Relaxed surfaces of GeIBr (R-3m)

Miller indices refer to the conventional cell with roughly a = 4.2 Å, c = 42.6 Å. A slab's termination, or an adsorbate's site, needn't be the most stable one. Unless it was free, the lattice is the bulk crystal's, which may come from another functional.

A (0001) slab (2 Br, 2 Ge and 2 I atoms), relaxed in r2SCAN+rVV10:
6
Lattice="4.0861 0 0 -2.0431 3.5387 0 0 0 23.9517" pbc="T T F"
I 0 0 7.071
Ge 0 2.359 8.887
Br 2.043 1.18 10.441
Br 0 2.359 13.511
Ge 2.043 1.18 15.065
I 0 0 16.88

A (0001) slab (4 Br, 4 Ge and 4 I atoms), relaxed in r2SCAN+rVV10 with the first 6 atoms held:
12
Lattice="4.0861 0 0 -2.0431 3.5387 0 0 0 36.9375" pbc="T T F"
Br 0 2.359 13.498
Ge 2.043 1.18 15.017
I 0 0 16.812
I 0 2.359 20.126
Ge 2.043 1.18 21.921
Br 0 0 23.439
I 0 0 7.071
Ge 0 2.359 8.887
Br 2.043 1.18 10.441
Br 2.043 1.18 26.497
Ge 0 0 28.051
I 0 2.359 29.866
